Relaxed point defects in Ba2SbBr (R-3m)

Each is one defect in a periodic cell, named by the atoms that it adds and removes. Nearby atoms may have rearranged, and its site needn't be the most stable one. Unless it was free, the lattice is the bulk crystal's, which may come from another functional.

One Br vacancy (Ba24Br11Sb12, charge -1), relaxed in r2SCAN:
47
Lattice="10.0501 0 0 5.025 8.7036 0 0 0 23.4856" pbc="T T T"
Sb 0.001 0 0.001
Sb 5.026 0 0.001
Sb 2.515 4.349 0
Ba 2.502 1.44 1.825
Ba 7.528 1.438 1.823
Ba 5.014 5.794 1.822
Ba 10.039 5.792 1.819
Br 5.025 2.903 3.875
Br 10.051 2.902 3.886
Br 12.558 7.25 3.892
Br 7.543 7.255 3.889
Ba 0.024 0.019 6.017
Ba 5.045 0.016 5.998
Ba 2.534 4.37 6.003
Ba 7.568 4.374 6.006
Sb 2.533 1.463 7.779
Sb 7.537 1.462 7.775
Sb 5.035 5.797 7.78
Sb 10.066 5.815 7.842
Ba 5.02 2.891 9.634
Ba 10.045 2.827 9.685
Ba 7.477 7.282 9.688
Ba 12.612 7.28 9.691
Br 5.031 0 11.741
Br 2.516 4.349 11.743
Br 7.537 4.343 11.742
Ba 2.47 1.424 13.799
Ba 7.602 1.423 13.797
Ba 10.059 5.809 13.849
Ba 5.036 5.871 13.798
Sb 5.016 2.886 15.645
Sb 10.045 2.906 15.706
Sb 7.543 7.238 15.709
Sb 12.547 7.235 15.701
Ba 7.51 4.327 17.478
Ba 12.55 4.332 17.483
Ba 10.036 8.686 17.483
Ba 15.055 8.682 17.465
Br 2.519 1.449 19.593
Br 7.536 1.444 19.596
Br 5.023 5.802 19.596
Br 10.059 5.802 19.609
Ba 5.037 2.908 21.663
Ba 10.065 2.907 21.662
Ba 7.548 7.267 21.662
Ba 12.576 7.263 21.665
Sb 7.538 4.351 23.482

One Br vacancy (Ba24Br11Sb12, atomic moments summing to 0.2 μB), relaxed in r2SCAN:
47
Lattice="10.0501 0 0 5.025 8.7036 0 0 0 23.4856" pbc="T T T"
Sb 2.512 4.348 -0.001
Sb 7.539 4.348 -0.002
Sb 5.026 8.7 -0.002
Sb 10.05 8.702 0
Ba 2.501 1.436 1.813
Ba 7.528 1.436 1.812
Ba 5.014 5.792 1.812
Ba 10.039 5.793 1.814
Br 5.032 2.906 3.905
Br 10.05 2.899 3.907
Br 7.535 7.251 3.909
Br 12.572 7.254 3.908
Ba 0.015 0.01 6.016
Ba 5.045 0.027 5.99
Ba 2.546 4.36 5.994
Ba 7.542 4.358 5.996
Sb 2.523 1.454 7.814
Sb 7.542 1.453 7.825
Sb 5.032 5.804 7.83
Sb 10.057 5.806 7.812
Ba 5.017 2.891 9.646
Ba 10.046 2.893 9.641
Ba 7.536 7.245 9.643
Ba 12.546 7.239 9.645
Br 2.513 4.347 11.743
Br 7.539 4.348 11.743
Br 10.051 8.7 11.741
Ba 2.529 1.457 13.84
Ba 7.54 1.452 13.842
Ba 5.03 5.803 13.842
Ba 10.059 5.805 13.839
Sb 5.018 2.892 15.672
Sb 10.043 2.891 15.656
Sb 7.532 7.241 15.658
Sb 12.555 7.241 15.667
Ba 7.532 4.339 17.489
Ba 12.53 4.338 17.49
Ba 10.032 8.668 17.489
Ba 15.06 8.685 17.468
Br 2.507 1.443 19.574
Br 7.538 1.446 19.574
Br 5.025 5.799 19.577
Br 10.045 5.796 19.579
Ba 5.037 2.906 21.67
Ba 10.062 2.906 21.668
Ba 7.55 7.263 21.672
Ba 12.573 7.263 21.672

One Br vacancy (Ba50Br24Sb25, charge +1), relaxed in r2SCAN:
99
Lattice="-12.5626 -7.253 7.8285 0 14.506 7.8285 -12.5626 7.253 -7.8285" pbc="T T T"
Br -15.057 5.812 -3.891
Br -10.067 5.812 -3.892
Br -12.563 10.134 -3.892
Ba -20.132 2.881 -1.858
Ba -4.993 2.881 -1.855
Ba -12.563 15.993 -1.854
Ba -15.068 2.891 -1.824
Ba -10.059 2.891 -1.824
Ba -17.593 7.262 -1.825
Ba -12.563 7.252 -1.774
Ba -7.531 7.261 -1.827
Ba -15.088 11.601 -1.826
Ba -10.039 11.605 -1.828
Sb -20.108 -0.001 -0.001
Sb -10.055 0 0.001
Sb -5.018 -0.001 0.002
Sb -0.001 -0.001 0.001
Sb -17.625 4.329 -0.039
Sb -7.501 4.329 -0.038
Sb -2.509 4.344 0
Sb -5.026 8.704 0
Sb -17.589 13.051 0.002
Sb -12.563 13.097 -0.038
Sb -7.537 13.053 0.001
Sb -15.071 17.413 0.003
Sb -10.054 17.413 0.001
Sb -12.564 4.37 0.079
Sb -15.062 8.694 0.078
Sb -10.062 8.696 0.073
Ba -22.618 1.447 1.824
Ba -17.601 1.434 1.818
Ba -12.564 1.441 1.84
Ba -7.525 1.434 1.821
Ba -2.507 1.447 1.826
Ba -15.204 5.73 1.787
Ba -9.923 5.733 1.786
Ba -20.122 5.798 1.818
Ba -5.004 5.796 1.821
Ba -17.597 10.158 1.84
Ba -7.529 10.159 1.839
Ba -12.561 10.298 1.785
Ba -15.082 14.524 1.823
Ba -10.045 14.526 1.822
Ba -12.562 18.864 1.826
Br -12.563 -1.457 3.911
Br -17.582 -1.444 3.914
Br -7.544 -1.442 3.915
Br -20.104 2.898 3.916
Br -15.083 2.888 3.915
Br -10.045 2.891 3.915
Br -5.022 2.898 3.918
Br -22.604 7.253 3.914
Br -17.604 7.252 3.915
Br -7.523 7.253 3.915
Br -2.522 7.251 3.916
Br -20.104 11.606 3.911
Br -15.081 11.613 3.915
Br -10.043 11.615 3.915
Br -5.023 11.605 3.914
Br -17.582 15.946 3.915
Br -7.544 15.948 3.916
Br -12.563 15.961 3.919
Ba -12.564 -4.36 6.004
Ba -15.082 -0.023 6.008
Ba -10.045 -0.02 6.008
Ba -12.566 4.205 6.045
Ba -17.598 4.345 5.991
Ba -7.53 4.346 5.99
Ba -20.122 8.708 6.009
Ba -5.005 8.707 6.012
Ba -15.204 8.771 6.045
Ba -9.922 8.775 6.044
Ba -22.619 13.056 6.004
Ba -17.601 13.069 6.009
Ba -12.563 13.062 5.99
Ba -7.525 13.069 6.012
Ba -2.508 13.057 6.006
Sb -10.054 -2.909 7.827
Sb -7.537 1.453 7.828
Sb -15.064 5.808 7.756
Sb -10.065 5.809 7.752
Sb -12.563 10.134 7.751
Sb -15.071 14.504 7.828
Sb -12.563 1.406 7.868
Sb -17.625 10.175 7.87
Sb -7.501 10.174 7.871
Ba -12.564 7.251 9.604
Ba -12.563 -1.49 9.684
Ba -15.087 2.899 9.657
Ba -10.039 2.902 9.655
Ba -17.595 7.243 9.657
Ba -7.534 7.241 9.655
Ba -20.133 11.623 9.685
Ba -15.067 11.613 9.655
Ba -10.058 11.613 9.654
Ba -4.994 11.622 9.688
Br -12.564 4.369 11.722
Br -15.059 8.692 11.722
Br -10.069 8.692 11.721
